Relaxed structures from a DFT study of an adlayer of NH on Si-terminated PtSi(011) (axes b < a < c)

They can include metastable forms and reference structures, such as a clean host or a free molecule. Learned potentials proposed many of the starting structures, and made any amorphous part.

A slab (H19N19Pt48Si48), relaxed in rev-vdW-DF2 with the first 48 atoms held:
134
Lattice="13.2958 0 0 -5.9615 11.8844 0 0 0 25" pbc="T T F"
Si 6.135 1.099 6
Si 12.101 1.52 6
Si 1.321 4.07 6
Si 7.286 4.491 6
Si -3.494 7.041 6
Si 2.472 7.462 6
Si 4.988 10.012 6
Si -2.342 10.433 6
Pt 3.877 0.831 6.859
Pt 8.06 2.352 6.859
Pt -0.938 3.802 6.859
Pt 3.245 5.323 6.859
Pt 7.544 6.773 6.859
Pt -1.569 8.294 6.859
Pt 2.729 9.744 6.859
Pt 6.912 11.265 6.859
Pt 10.164 0.376 7.21
Pt 1.167 1.826 7.21
Pt 5.35 3.347 7.21
Pt 9.648 4.797 7.21
Pt 0.535 6.318 7.21
Pt 4.834 7.768 7.21
Pt -4.279 9.289 7.21
Pt 0.019 10.739 7.21
Si 7.906 0.108 8.069
Si 10.422 2.658 8.069
Si 3.091 3.079 8.069
Si 5.607 5.629 8.069
Si -1.723 6.051 8.069
Si 0.793 8.601 8.069
Si 6.758 9.022 8.069
Si -4.021 11.572 8.069
Si 4.608 0.151 9.099
Si 7.124 2.701 9.099
Si -0.206 3.122 9.099
Si 2.31 5.672 9.099
Si 8.275 6.093 9.099
Si -2.505 8.643 9.099
Si 3.461 9.065 9.099
Si 5.977 11.615 9.099
Pt 0.567 0.984 9.958
Pt 4.866 2.433 9.958
Pt 9.049 3.955 9.958
Pt 0.051 5.405 9.958
Pt 4.234 6.926 9.958
Pt 8.533 8.376 9.958
Pt -0.58 9.897 9.958
Pt 3.719 11.347 9.958
Pt 6.339 4.923 10.172
Pt -2.681 6.423 10.205
Pt 1.544 7.905 10.152
Pt 5.8 9.391 10.235
Pt 6.999 0.378 10.292
Pt 11.163 1.957 10.299
Pt -3.321 10.888 10.283
Pt 2.131 3.53 10.545
Si -1.884 4.26 11.026
Si 6.605 7.186 11.068
Si -0.715 7.596 11.135
Si 2.848 1.331 11.161
Si 8.887 1.763 11.161
Si 1.852 10.094 11.248
Si 7.682 10.624 11.226
Si 4.109 4.7 11.346
Si 5.597 1.471 12.087
Si -0.397 1.206 12.247
Si 9.108 7.483 12.208
Si -1.693 10.009 12.236
Si 4.41 10.554 12.227
Si 1.056 4.718 12.592
Si 3.464 6.876 12.59
Pt 5.806 3.694 12.71
Pt 10.087 5.319 12.75
Pt 1.065 7.12 12.759
Pt 5.327 8.316 12.812
Pt 0.345 11.097 12.829
Pt -4.038 9.749 12.891
Pt -1.019 3.526 13.041
Pt 3.682 0.461 13.142
Pt 10.562 1.04 13.092
Pt 1.494 2.267 13.117
Pt 7.328 6.231 13.118
Pt 7.771 1.754 13.188
Pt -1.713 7.869 13.25
Pt 2.682 9.387 13.375
Pt 6.644 10.951 13.408
Si 8.259 4.042 13.541
N 2.178 4.449 13.936
Pt 4.089 5.146 14.218
N -2.255 6.043 14.528
N 1.332 8.08 14.602
H 1.62 4.639 14.809
N 6.061 5.718 14.754
N -0.108 10.505 14.769
Si 7.935 9.534 14.868
N 1.185 1.37 15.036
N 6.466 1.636 14.963
Si 4.769 1.893 15.004
Si 5.579 7.405 14.975
Si -0.235 8.796 15.029
Si 9.965 2.463 15.128
Si -1.122 4.838 15.122
N 3.209 10.354 15.14
Si 4.279 11.681 15.147
Si 2.219 0.042 15.203
H 0.202 1.09 15.173
N 8.738 3.729 15.208
H -2.896 6.436 15.227
H 1.919 7.543 15.263
H 0.577 11.001 15.354
N 5.922 11.218 15.418
H 6.38 5.085 15.496
H -1.427 11.482 15.54
N 3.877 0.437 15.579
N 4.215 3.377 15.573
N 3.989 6.964 15.612
H 6.934 2.222 15.669
N 11.397 3.342 15.66
N 6.944 8.348 15.704
H 2.379 10.45 15.731
H 9.036 4.537 15.767
H 3.272 3.327 15.979
N 0.199 5.363 15.952
H 5.998 10.411 16.05
N -4.324 10.47 15.959
H -1.202 2.731 16.104
N 9.729 1.111 16.167
N -1.245 8.441 16.302
H -3.599 9.932 16.462
H 4.009 6.561 16.562
H 0.489 4.755 16.726
H -1.08 7.49 16.663
H 7.202 8.161 16.678
H 9.765 1.137 17.187

A slab (H19N19Pt48Si48), relaxed in rev-vdW-DF2 with the first 48 atoms held:
134
Lattice="13.2958 0 0 -5.9615 11.8844 0 0 0 25" pbc="T T F"
Si 6.135 1.099 6
Si 12.101 1.52 6
Si 1.321 4.07 6
Si 7.286 4.491 6
Si -3.494 7.041 6
Si 2.472 7.462 6
Si 4.988 10.012 6
Si -2.342 10.433 6
Pt 3.877 0.831 6.859
Pt 8.06 2.352 6.859
Pt -0.938 3.802 6.859
Pt 3.245 5.323 6.859
Pt 7.544 6.773 6.859
Pt -1.569 8.294 6.859
Pt 2.729 9.744 6.859
Pt 6.912 11.265 6.859
Pt 10.164 0.376 7.21
Pt 1.167 1.826 7.21
Pt 5.35 3.347 7.21
Pt 9.648 4.797 7.21
Pt 0.535 6.318 7.21
Pt 4.834 7.768 7.21
Pt -4.279 9.289 7.21
Pt 0.019 10.739 7.21
Si 7.906 0.108 8.069
Si 10.422 2.658 8.069
Si 3.091 3.079 8.069
Si 5.607 5.629 8.069
Si -1.723 6.051 8.069
Si 0.793 8.601 8.069
Si 6.758 9.022 8.069
Si -4.021 11.572 8.069
Si 4.608 0.151 9.099
Si 7.124 2.701 9.099
Si -0.206 3.122 9.099
Si 2.31 5.672 9.099
Si 8.275 6.093 9.099
Si -2.505 8.643 9.099
Si 3.461 9.065 9.099
Si 5.977 11.615 9.099
Pt 0.567 0.984 9.958
Pt 4.866 2.433 9.958
Pt 9.049 3.955 9.958
Pt 0.051 5.405 9.958
Pt 4.234 6.926 9.958
Pt 8.533 8.376 9.958
Pt -0.58 9.897 9.958
Pt 3.719 11.347 9.958
Pt 6.332 4.946 10.182
Pt -2.707 6.458 10.193
Pt 1.547 7.928 10.193
Pt -3.273 10.877 10.241
Pt 6.999 0.419 10.327
Pt 11.142 1.923 10.334
Pt 5.843 9.41 10.312
Pt 2.14 3.428 10.46
Si -1.942 4.281 10.972
Si 6.56 7.206 11.108
Si -0.731 7.606 11.107
Si 2.923 1.265 11.207
Si 8.888 1.784 11.236
Si 1.821 10.149 11.187
Si 7.816 10.567 11.205
Si 4.059 4.655 11.336
Si 5.542 1.44 12.078
Si 12.726 0.984 12.197
Si -1.614 9.898 12.209
Si 3.393 7.008 12.341
Si 9.024 7.587 12.299
Si 4.304 10.479 12.252
Si 0.815 4.332 12.355
Pt 9.816 5.24 12.615
Pt 5.785 3.665 12.717
Pt 0.88 6.764 12.68
Pt 0.308 11.111 12.845
Pt -1.258 3.3 12.928
Pt 5.256 8.356 12.93
Pt -3.876 9.838 12.942
Pt 1.382 2.043 12.99
Pt 10.425 0.78 13.138
Pt 7.188 6.373 13.215
Pt -1.83 7.704 13.17
Pt 3.736 0.511 13.29
Pt 7.82 1.812 13.319
Pt 2.506 9.212 13.252
Pt 6.715 10.736 13.334
Si 8.02 4.177 13.696
N 1.782 4.931 13.701
Pt 3.807 5.197 13.932
N -2.452 5.897 14.384
N 1.099 7.964 14.395
Si 4.882 2.351 14.547
H 1.241 4.978 14.623
N 5.742 5.776 14.668
N -0.124 10.386 14.724
N -3.248 11.119 14.699
N 0.853 1.351 14.894
Si -1.397 4.608 14.944
N 6.344 1.611 15.005
Si 5.012 7.346 15.05
Si -0.409 8.708 14.956
N 2.741 10.304 14.997
Si -4.919 11.506 14.952
H -3.081 6.302 15.087
H 1.715 7.432 15.056
Si 9.379 2.478 15.176
N 11.038 3.084 15.343
H -2.762 10.433 15.293
H 1.76 10.475 15.286
H -0.631 11.073 15.285
Si 3.782 11.628 15.265
N 4.008 3.502 15.42
N 8.403 3.91 15.392
H 5.988 5.097 15.401
N 3.435 6.7 15.445
H 1.498 1.808 15.557
H 11.727 2.372 15.626
Si 6.311 9.968 15.641
H 3.094 3.312 15.838
N -0.085 5.051 15.837
H 6.728 1.585 15.954
H 8.75 4.683 15.967
N 9.147 1.113 16.189
N -1.379 8.375 16.25
N 5.868 8.363 16.152
N 5.125 11.109 16.22
H 3.387 6.199 16.344
N 7.79 10.606 16.317
H 0.206 4.377 16.553
H -1.263 7.435 16.649
H 11.57 0 16.682
H -4.871 10.124 16.954
H 9.289 1.134 17.202
H 5.673 8.266 17.154

A slab (H19N19Pt48Si48), relaxed in rev-vdW-DF2 with the first 48 atoms held:
134
Lattice="13.2958 0 0 -5.9615 11.8844 0 0 0 25" pbc="T T F"
Si 6.135 1.099 6
Si 12.101 1.52 6
Si 1.321 4.07 6
Si 7.286 4.491 6
Si -3.494 7.041 6
Si 2.472 7.462 6
Si 4.988 10.012 6
Si -2.342 10.433 6
Pt 3.877 0.831 6.859
Pt 8.06 2.352 6.859
Pt -0.938 3.802 6.859
Pt 3.245 5.323 6.859
Pt 7.544 6.773 6.859
Pt -1.569 8.294 6.859
Pt 2.729 9.744 6.859
Pt 6.912 11.265 6.859
Pt 10.164 0.376 7.21
Pt 1.167 1.826 7.21
Pt 5.35 3.347 7.21
Pt 9.648 4.797 7.21
Pt 0.535 6.318 7.21
Pt 4.834 7.768 7.21
Pt -4.279 9.289 7.21
Pt 0.019 10.739 7.21
Si 7.906 0.108 8.069
Si 10.422 2.658 8.069
Si 3.091 3.079 8.069
Si 5.607 5.629 8.069
Si -1.723 6.051 8.069
Si 0.793 8.601 8.069
Si 6.758 9.022 8.069
Si -4.021 11.572 8.069
Si 4.608 0.151 9.099
Si 7.124 2.701 9.099
Si -0.206 3.122 9.099
Si 2.31 5.672 9.099
Si 8.275 6.093 9.099
Si -2.505 8.643 9.099
Si 3.461 9.065 9.099
Si 5.977 11.615 9.099
Pt 0.567 0.984 9.958
Pt 4.866 2.433 9.958
Pt 9.049 3.955 9.958
Pt 0.051 5.405 9.958
Pt 4.234 6.926 9.958
Pt 8.533 8.376 9.958
Pt -0.58 9.897 9.958
Pt 3.719 11.347 9.958
Pt 1.542 7.907 10.145
Pt 6.334 4.926 10.175
Pt -2.699 6.444 10.198
Pt 7.019 0.381 10.346
Pt 11.176 1.953 10.26
Pt 5.837 9.405 10.276
Pt -3.303 10.88 10.436
Pt 2.127 3.49 10.509
Si -1.903 4.27 10.968
Si 6.573 7.189 11.053
Si -0.751 7.615 11.101
Si 8.915 1.777 11.184
Si 1.808 10.102 11.224
Si 2.854 1.333 11.269
Si 7.768 10.529 11.337
Si 4.101 4.646 11.365
Si 5.588 1.413 12.042
Si -0.381 1.091 12.234
Si 9.035 7.486 12.211
Si -1.706 9.991 12.237
Si 4.313 10.443 12.193
Si 0.894 4.65 12.483
Si 3.389 6.905 12.455
Pt 5.889 3.603 12.703
Pt 9.929 5.245 12.652
Pt 0.955 7.028 12.693
Pt 5.283 8.306 12.839
Pt 10.552 0.82 12.89
Pt 0.313 11.081 12.902
Pt -1.152 3.415 12.951
Pt 1.43 2.263 13.115
Pt 7.236 6.245 13.107
Pt -1.8 7.822 13.189
Pt 3.793 0.557 13.269
Pt 7.961 1.762 13.323
Pt 2.555 9.262 13.315
Pt -4.081 9.555 13.272
Pt 6.675 10.867 13.498
Si 8.145 4.102 13.654
N 2.018 4.372 13.839
Pt 3.941 5.07 14.015
N -2.369 5.966 14.41
N 1.231 7.959 14.533
Si 5.088 2.302 14.565
N 5.881 5.655 14.62
N -3.289 11.281 14.623
H 1.481 4.606 14.716
N -0.09 10.354 14.793
N 6.534 1.509 14.985
Si -1.293 4.708 14.996
Si 5.297 7.273 14.959
Si -0.307 8.666 15.039
N 2.789 10.444 14.983
Si 3.984 11.65 15.006
N 0.809 1.581 15.082
Si 9.584 2.475 15.146
H -2.984 6.391 15.115
Si 7.634 9.287 15.093
Si -4.885 11.774 15.065
H 1.868 7.435 15.171
N 11.202 3.144 15.326
H -2.818 10.711 15.335
H 1.834 10.657 15.309
H -0.709 10.987 15.302
N 8.535 3.859 15.359
H 6.158 5.001 15.364
N 5.536 11.014 15.36
N 4.285 3.444 15.517
N 3.718 6.764 15.524
H 11.919 2.443 15.585
H 1.419 2.086 15.74
H 5.443 10.092 15.805
H 6.883 1.346 15.933
H 8.891 4.655 15.899
N -0.002 5.147 15.915
N 6.556 8.152 15.858
H 3.395 3.239 15.976
N 9.52 1.059 16.114
N -1.272 8.244 16.312
N -5.157 10.499 16.267
H 3.712 6.3 16.445
H 0.239 4.479 16.656
H -1.055 7.303 16.674
H 6.703 7.986 16.858
H 9.935 1.059 17.05
H 7.421 10.681 16.974

A slab (H20N20Pt48Si48), relaxed in rev-vdW-DF2 with the first 48 atoms held:
136
Lattice="13.2958 0 0 -5.9615 11.8844 0 0 0 25" pbc="T T F"
Si 6.135 1.099 6
Si 12.101 1.52 6
Si 1.321 4.07 6
Si 7.286 4.491 6
Si -3.494 7.041 6
Si 2.472 7.462 6
Si 4.988 10.012 6
Si -2.342 10.433 6
Pt 3.877 0.831 6.859
Pt 8.06 2.352 6.859
Pt -0.938 3.802 6.859
Pt 3.245 5.323 6.859
Pt 7.544 6.773 6.859
Pt -1.569 8.294 6.859
Pt 2.729 9.744 6.859
Pt 6.912 11.265 6.859
Pt 10.164 0.376 7.21
Pt 1.167 1.826 7.21
Pt 5.35 3.347 7.21
Pt 9.648 4.797 7.21
Pt 0.535 6.318 7.21
Pt 4.834 7.768 7.21
Pt -4.279 9.289 7.21
Pt 0.019 10.739 7.21
Si 7.906 0.108 8.069
Si 10.422 2.658 8.069
Si 3.091 3.079 8.069
Si 5.607 5.629 8.069
Si -1.723 6.051 8.069
Si 0.793 8.601 8.069
Si 6.758 9.022 8.069
Si -4.021 11.572 8.069
Si 4.608 0.151 9.099
Si 7.124 2.701 9.099
Si -0.206 3.122 9.099
Si 2.31 5.672 9.099
Si 8.275 6.093 9.099
Si -2.505 8.643 9.099
Si 3.461 9.065 9.099
Si 5.977 11.615 9.099
Pt 0.567 0.984 9.958
Pt 4.866 2.433 9.958
Pt 9.049 3.955 9.958
Pt 0.051 5.405 9.958
Pt 4.234 6.926 9.958
Pt 8.533 8.376 9.958
Pt -0.58 9.897 9.958
Pt 3.719 11.347 9.958
Pt 11.162 1.956 10.226
Pt 6.343 4.955 10.198
Pt -2.723 6.432 10.153
Pt 1.523 7.912 10.154
Pt -3.267 10.887 10.22
Pt 5.852 9.384 10.296
Pt 7.038 0.409 10.371
Pt 2.146 3.48 10.522
Si -1.958 4.272 10.95
Si 6.708 7.209 11.107
Si -0.804 7.566 11.144
Si 1.827 10.108 11.223
Si 7.818 10.492 11.246
Si 2.871 1.288 11.274
Si 8.883 1.832 11.313
Si 4.126 4.643 11.38
Si 5.563 1.407 12.075
Si -0.309 0.907 12.205
Si -1.526 9.936 12.221
Si 4.385 10.453 12.163
Si 3.387 6.937 12.4
Si 0.955 4.676 12.455
Pt 9.841 5.179 12.623
Pt 10.652 0.896 12.73
Pt 5.938 3.596 12.709
Pt 0.973 7.054 12.712
Pt -1.06 3.416 12.876
Pt 5.257 8.309 12.902
Pt -3.769 10.112 12.903
Pt 0.388 11.151 12.924
Pt 1.401 2.202 13.094
Pt 7.229 6.347 13.193
Pt 3.777 0.574 13.345
Pt -1.839 7.791 13.287
Pt 2.625 9.375 13.335
Pt 6.837 10.631 13.488
Pt 8.046 1.71 13.616
Si 8.899 7.944 13.605
Si 8.041 4.159 13.746
N 2.041 4.296 13.803
Pt 3.939 5.067 13.98
N -2.464 5.87 14.319
N 1.256 8.01 14.539
Si 5.081 2.334 14.583
H 1.498 4.559 14.672
N 5.793 5.84 14.709
N 5.285 11.883 14.657
N -0.018 10.427 14.83
N -3.226 11.264 14.834
Si -1.342 4.63 14.911
Si 9.531 0.094 15.033
N 0.734 1.449 15.001
Si -0.257 8.747 14.954
H 11.842 0.738 15.057
N 6.511 1.578 15.123
H 10.17 6.158 15.054
H 1.911 7.437 15.143
Si 4.972 7.371 15.061
N 2.866 10.453 15.147
Si -4.89 11.648 15.083
N 8.573 8.183 15.32
H -0.677 11.05 15.3
H -2.77 10.558 15.425
Si 9.391 2.708 15.48
N 4.254 3.489 15.519
N 8.324 4.064 15.499
H 6.063 5.188 15.459
N 3.443 6.622 15.467
Si 7.177 9.25 15.496
H 1.878 10.529 15.454
N 11.004 3.31 15.628
H 1.208 2.024 15.708
H 3.312 3.255 15.846
N -0.017 5.146 15.752
N -1.565 8.252 15.871
H -3.875 8.432 15.861
H 11.671 2.608 15.968
H 8.558 4.913 16.025
H 6.789 1.45 16.098
H -1.425 7.286 16.208
N 5.8 8.43 16.168
N 9.331 1.221 16.37
H 3.422 6.142 16.377
N 7.783 10.646 16.406
H 0.139 4.679 16.651
H 7.117 11.093 17.041
H 5.802 8.204 17.166
H 9.836 1.098 17.253

A slab (H20N20Pt48Si48), relaxed in rev-vdW-DF2 with the first 48 atoms held:
136
Lattice="13.2958 0 0 -5.9615 11.8844 0 0 0 25" pbc="T T F"
Si 6.135 1.099 6
Si 12.101 1.52 6
Si 1.321 4.07 6
Si 7.286 4.491 6
Si -3.494 7.041 6
Si 2.472 7.462 6
Si 4.988 10.012 6
Si -2.342 10.433 6
Pt 3.877 0.831 6.859
Pt 8.06 2.352 6.859
Pt -0.938 3.802 6.859
Pt 3.245 5.323 6.859
Pt 7.544 6.773 6.859
Pt -1.569 8.294 6.859
Pt 2.729 9.744 6.859
Pt 6.912 11.265 6.859
Pt 10.164 0.376 7.21
Pt 1.167 1.826 7.21
Pt 5.35 3.347 7.21
Pt 9.648 4.797 7.21
Pt 0.535 6.318 7.21
Pt 4.834 7.768 7.21
Pt -4.279 9.289 7.21
Pt 0.019 10.739 7.21
Si 7.906 0.108 8.069
Si 10.422 2.658 8.069
Si 3.091 3.079 8.069
Si 5.607 5.629 8.069
Si -1.723 6.051 8.069
Si 0.793 8.601 8.069
Si 6.758 9.022 8.069
Si -4.021 11.572 8.069
Si 4.608 0.151 9.099
Si 7.124 2.701 9.099
Si -0.206 3.122 9.099
Si 2.31 5.672 9.099
Si 8.275 6.093 9.099
Si -2.505 8.643 9.099
Si 3.461 9.065 9.099
Si 5.977 11.615 9.099
Pt 0.567 0.984 9.958
Pt 4.866 2.433 9.958
Pt 9.049 3.955 9.958
Pt 0.051 5.405 9.958
Pt 4.234 6.926 9.958
Pt 8.533 8.376 9.958
Pt -0.58 9.897 9.958
Pt 3.719 11.347 9.958
Pt -2.743 6.405 10.149
Pt 6.367 4.956 10.18
Pt 1.523 7.909 10.16
Pt -3.261 10.886 10.219
Pt 6.936 0.372 10.297
Pt 11.148 1.941 10.317
Pt 5.882 9.388 10.321
Pt 2.174 3.475 10.475
Si -1.945 4.264 11.006
Si -0.863 7.604 11.08
Si 1.812 10.136 11.132
Si 2.86 1.278 11.225
Si 8.797 1.743 11.154
Si 6.834 7.156 11.157
Si 7.814 10.594 11.197
Si 4.14 4.676 11.317
Si 5.504 1.44 12.079
Si -1.565 9.93 12.196
Si 12.7 1.072 12.297
Si 4.343 10.232 12.251
Si 1.138 4.652 12.374
Si 3.254 6.916 12.374
Pt 5.836 3.689 12.707
Pt 0.778 6.947 12.664
Pt 10 5.205 12.755
Pt 5.267 8.094 12.799
Pt -3.798 10.096 12.902
Pt 0.314 11.074 12.896
Pt 1.38 2.21 13.029
Pt -0.872 3.688 13.026
Pt 10.349 2.097 13.06
Pt 2.458 9.152 13.149
Pt -1.915 7.8 13.247
Pt 3.712 0.601 13.328
Pt 7.328 6.233 13.258
Pt 7.608 1.735 13.364
Pt 6.888 10.692 13.426
Si 8.198 4.024 13.733
Si 8.894 7.938 13.688
N 2.144 4.422 13.779
N 4.837 10.912 13.95
Pt 4.001 5.151 14.04
N 2.24 11.723 14.207
Si 9.821 0.392 14.472
N -2.316 6.018 14.495
N 1.113 8.03 14.479
Si 4.838 2.388 14.569
H 1.569 4.714 14.627
H 4.64 10.117 14.589
N 5.89 5.854 14.836
N -0.151 10.436 14.798
N -3.278 11.312 14.779
N 0.875 1.533 14.977
Si 5.035 7.376 15.049
Si -0.385 8.767 15.038
H 1.636 11.627 15.042
N 6.323 1.732 15.122
Si -1.067 4.915 15.112
H 1.638 7.375 15.094
Si -4.938 11.719 15.078
H -0.071 1.87 15.194
H -2.993 6.265 15.231
H -0.74 11.108 15.293
Si 10.137 2.775 15.388
N 8.688 3.764 15.418
N 8.56 8.197 15.402
H -2.792 10.65 15.395
N 3.483 6.709 15.466
Si 7.234 9.368 15.489
N 4.116 3.563 15.566
H 6.094 5.211 15.611
H 3.129 3.392 15.798
N 0.35 5.464 15.767
H 6.778 2.291 15.858
H -3.877 8.434 15.934
N 10.083 1.145 16.008
H 8.729 4.584 16.031
N 5.748 8.622 16.041
N 11.379 3.731 16.105
N -1.477 8.428 16.24
H 3.413 6.247 16.383
N 7.729 10.773 16.407
H 0.595 4.991 16.645
H -1.352 7.507 16.679
H -1.3 3.25 16.764
H 9.775 0.82 16.924
H 5.534 8.652 17.041
H -5.084 10.728 17.308

A slab (H20N20Pt48Si48), relaxed in rev-vdW-DF2 with the first 48 atoms held:
136
Lattice="13.2958 0 0 -5.9615 11.8844 0 0 0 25" pbc="T T F"
Si 6.135 1.099 6
Si 12.101 1.52 6
Si 1.321 4.07 6
Si 7.286 4.491 6
Si -3.494 7.041 6
Si 2.472 7.462 6
Si 4.988 10.012 6
Si -2.342 10.433 6
Pt 3.877 0.831 6.859
Pt 8.06 2.352 6.859
Pt -0.938 3.802 6.859
Pt 3.245 5.323 6.859
Pt 7.544 6.773 6.859
Pt -1.569 8.294 6.859
Pt 2.729 9.744 6.859
Pt 6.912 11.265 6.859
Pt 10.164 0.376 7.21
Pt 1.167 1.826 7.21
Pt 5.35 3.347 7.21
Pt 9.648 4.797 7.21
Pt 0.535 6.318 7.21
Pt 4.834 7.768 7.21
Pt -4.279 9.289 7.21
Pt 0.019 10.739 7.21
Si 7.906 0.108 8.069
Si 10.422 2.658 8.069
Si 3.091 3.079 8.069
Si 5.607 5.629 8.069
Si -1.723 6.051 8.069
Si 0.793 8.601 8.069
Si 6.758 9.022 8.069
Si -4.021 11.572 8.069
Si 4.608 0.151 9.099
Si 7.124 2.701 9.099
Si -0.206 3.122 9.099
Si 2.31 5.672 9.099
Si 8.275 6.093 9.099
Si -2.505 8.643 9.099
Si 3.461 9.065 9.099
Si 5.977 11.615 9.099
Pt 0.567 0.984 9.958
Pt 4.866 2.433 9.958
Pt 9.049 3.955 9.958
Pt 0.051 5.405 9.958
Pt 4.234 6.926 9.958
Pt 8.533 8.376 9.958
Pt -0.58 9.897 9.958
Pt 3.719 11.347 9.958
Pt 6.32 4.926 10.234
Pt -2.716 6.426 10.157
Pt 1.501 7.937 10.225
Pt -3.269 10.899 10.215
Pt 6.937 0.443 10.257
Pt 11.191 1.926 10.279
Pt 5.848 9.34 10.293
Pt 2.145 3.425 10.447
Si 8.911 1.739 11.017
Si -1.914 4.256 10.965
Si 6.79 7.149 11.122
Si 7.751 10.584 11.098
Si 2.858 1.295 11.242
Si -0.856 7.57 11.236
Si 1.738 10.184 11.226
Si 4.254 4.512 11.392
Si 4.339 10.384 12.125
Si -0.439 1.152 12.235
Si 3.237 7.104 12.182
Si -1.661 9.907 12.204
Si 5.334 1.74 12.315
Si 0.767 4.589 12.327
Pt 9.929 5.207 12.647
Pt 0.822 6.891 12.802
Pt 5.283 8.068 12.832
Pt -3.952 10.051 12.802
Pt 0.195 11.242 12.793
Pt 7.699 1.76 12.914
Pt 10.454 0.93 12.959
Pt -1.218 3.462 13.015
Pt 7.36 6.221 13.175
Pt 6.637 10.856 13.181
Pt 3.533 0.542 13.326
Pt 1.319 2.291 13.273
Pt 2.564 9.251 13.255
Pt 5.747 3.855 13.382
Pt 3.076 5.08 13.356
Pt -1.962 7.812 13.403
Si 8.246 3.908 13.623
Si 8.685 8.017 13.716
N -2.51 5.871 14.433
N 1.127 8.126 14.515
H 4.851 9.417 14.613
N 2.674 3.442 14.674
N -3.528 11.103 14.661
N -0.094 10.647 14.779
N 6.215 5.522 14.851
Si -0.337 8.964 14.921
Si 4.168 11.447 14.939
Si 10.177 2.249 15.02
Si 5.113 6.867 14.956
N 5.468 10.178 14.961
N 2.833 10.415 15.003
N 0.629 1.429 15.118
Si -1.209 4.846 15.059
H 10.066 6.09 15.135
N 3.467 6.316 15.13
Si -5.164 11.594 15.052
N 5.399 2.811 15.174
N 8.847 3.381 15.197
H 1.648 7.531 15.183
H 1.9 10.804 15.207
H -0.805 11.221 15.243
Si 3.793 2.247 15.296
N 8.181 8.441 15.335
H -3.004 10.497 15.307
H 6.147 2.145 15.397
N 11.604 3.186 15.419
H 2.03 3.774 15.405
H -0.864 2.556 15.588
H 6.543 5.035 15.69
N -1.73 8.484 15.733
H 1.363 1.683 15.828
H 3.377 5.659 15.922
H -4.319 8.825 15.866
Si 6.72 9.261 15.868
H 8.912 4.027 15.991
N -0.114 5.639 15.969
N 10.196 0.859 16.066
H -1.597 7.561 16.176
N 5.649 7.932 16.323
N 7.548 10.704 16.493
N 3.131 1.54 16.63
H 0.383 5.097 16.682
H 4.787 8.282 16.764
H 10.047 0.836 17.075
H 6.988 11.329 17.085
H 3.642 0.907 17.246

A slab (H20N20Pt48Si48), relaxed in rev-vdW-DF2 with the first 48 atoms held:
136
Lattice="13.2958 0 0 -5.9615 11.8844 0 0 0 25" pbc="T T F"
Si 6.135 1.099 6
Si 12.101 1.52 6
Si 1.321 4.07 6
Si 7.286 4.491 6
Si -3.494 7.041 6
Si 2.472 7.462 6
Si 4.988 10.012 6
Si -2.342 10.433 6
Pt 3.877 0.831 6.859
Pt 8.06 2.352 6.859
Pt -0.938 3.802 6.859
Pt 3.245 5.323 6.859
Pt 7.544 6.773 6.859
Pt -1.569 8.294 6.859
Pt 2.729 9.744 6.859
Pt 6.912 11.265 6.859
Pt 10.164 0.376 7.21
Pt 1.167 1.826 7.21
Pt 5.35 3.347 7.21
Pt 9.648 4.797 7.21
Pt 0.535 6.318 7.21
Pt 4.834 7.768 7.21
Pt -4.279 9.289 7.21
Pt 0.019 10.739 7.21
Si 7.906 0.108 8.069
Si 10.422 2.658 8.069
Si 3.091 3.079 8.069
Si 5.607 5.629 8.069
Si -1.723 6.051 8.069
Si 0.793 8.601 8.069
Si 6.758 9.022 8.069
Si -4.021 11.572 8.069
Si 4.608 0.151 9.099
Si 7.124 2.701 9.099
Si -0.206 3.122 9.099
Si 2.31 5.672 9.099
Si 8.275 6.093 9.099
Si -2.505 8.643 9.099
Si 3.461 9.065 9.099
Si 5.977 11.615 9.099
Pt 0.567 0.984 9.958
Pt 4.866 2.433 9.958
Pt 9.049 3.955 9.958
Pt 0.051 5.405 9.958
Pt 4.234 6.926 9.958
Pt 8.533 8.376 9.958
Pt -0.58 9.897 9.958
Pt 3.719 11.347 9.958
Pt -2.715 6.426 10.145
Pt 1.529 7.91 10.149
Pt 11.171 1.971 10.217
Pt 6.344 4.944 10.182
Pt -3.269 10.886 10.222
Pt 5.836 9.389 10.324
Pt 7.057 0.402 10.392
Pt 2.187 3.483 10.533
Si 6.672 7.22 11.07
Si -0.752 7.526 11.112
Si 1.818 10.1 11.245
Si 2.905 1.254 11.275
Si 8.93 1.824 11.306
Si 7.814 10.478 11.255
Si 10.952 4.385 11.373
Si 4.149 4.66 11.374
Si 5.572 1.398 12.067
Si -1.486 9.957 12.223
Si 4.382 10.537 12.166
Si -0.172 0.859 12.273
Pt -0.674 3.354 12.473
Si 1.199 4.789 12.465
Si 3.466 6.849 12.471
Pt 10.761 0.932 12.737
Pt 5.905 3.592 12.712
Pt 1.115 7.132 12.74
Pt 9.547 5.708 12.779
Pt -3.788 9.913 12.865
Pt 5.154 8.383 13.01
Pt 0.438 11.184 12.986
Pt 1.608 2.123 13.138
Pt 6.916 6.349 13.184
Pt 3.844 0.435 13.329
Pt -1.659 7.817 13.258
Pt 2.636 9.52 13.382
Pt 6.881 10.598 13.55
Pt 8.098 1.765 13.579
Si 7.996 4.239 13.727
Si 8.695 7.861 13.677
N 2.171 4.218 13.823
Pt 4.019 5.046 14.129
N -2.186 5.827 14.133
Si 5.116 2.281 14.587
Si -1.169 4.425 14.552
N 1.33 8.065 14.584
N 11.316 0.03 14.656
H 1.531 4.448 14.675
N -3.207 11.107 14.767
N 5.791 5.906 14.909
N 0.037 10.466 14.9
N 0.867 1.407 15.033
H -2.602 6.146 15.018
Si -0.193 8.782 14.953
Si 9.603 0.146 15.057
H 11.93 0.749 15.063
N 6.592 1.579 15.081
Si -4.824 11.605 15.116
Si 4.931 7.425 15.181
H 2.002 7.488 15.181
N 2.933 10.515 15.232
H -0.675 11.051 15.342
Si 9.433 2.767 15.392
N 11.062 3.296 15.402
N 8.479 8.128 15.4
H -2.753 10.397 15.358
N 8.37 4.129 15.457
N 0.125 4.874 15.512
N 3.412 6.634 15.548
N 4.296 3.377 15.593
H 6.146 5.285 15.647
Si 7.15 9.269 15.593
H 1.952 10.596 15.557
H 1.252 2.002 15.775
H 11.686 2.578 15.786
N -1.566 8.26 15.772
H 3.338 3.145 15.871
H 8.666 4.989 15.933
H -3.935 8.371 15.881
H 6.857 1.334 16.037
H -1.432 7.309 16.147
N 9.389 1.315 16.347
N 5.739 8.52 16.273
H 0.107 4.483 16.46
H 3.368 6.182 16.471
N 7.834 10.649 16.465
H 7.215 11.136 17.118
H 9.892 1.234 17.235
H 5.752 8.288 17.271
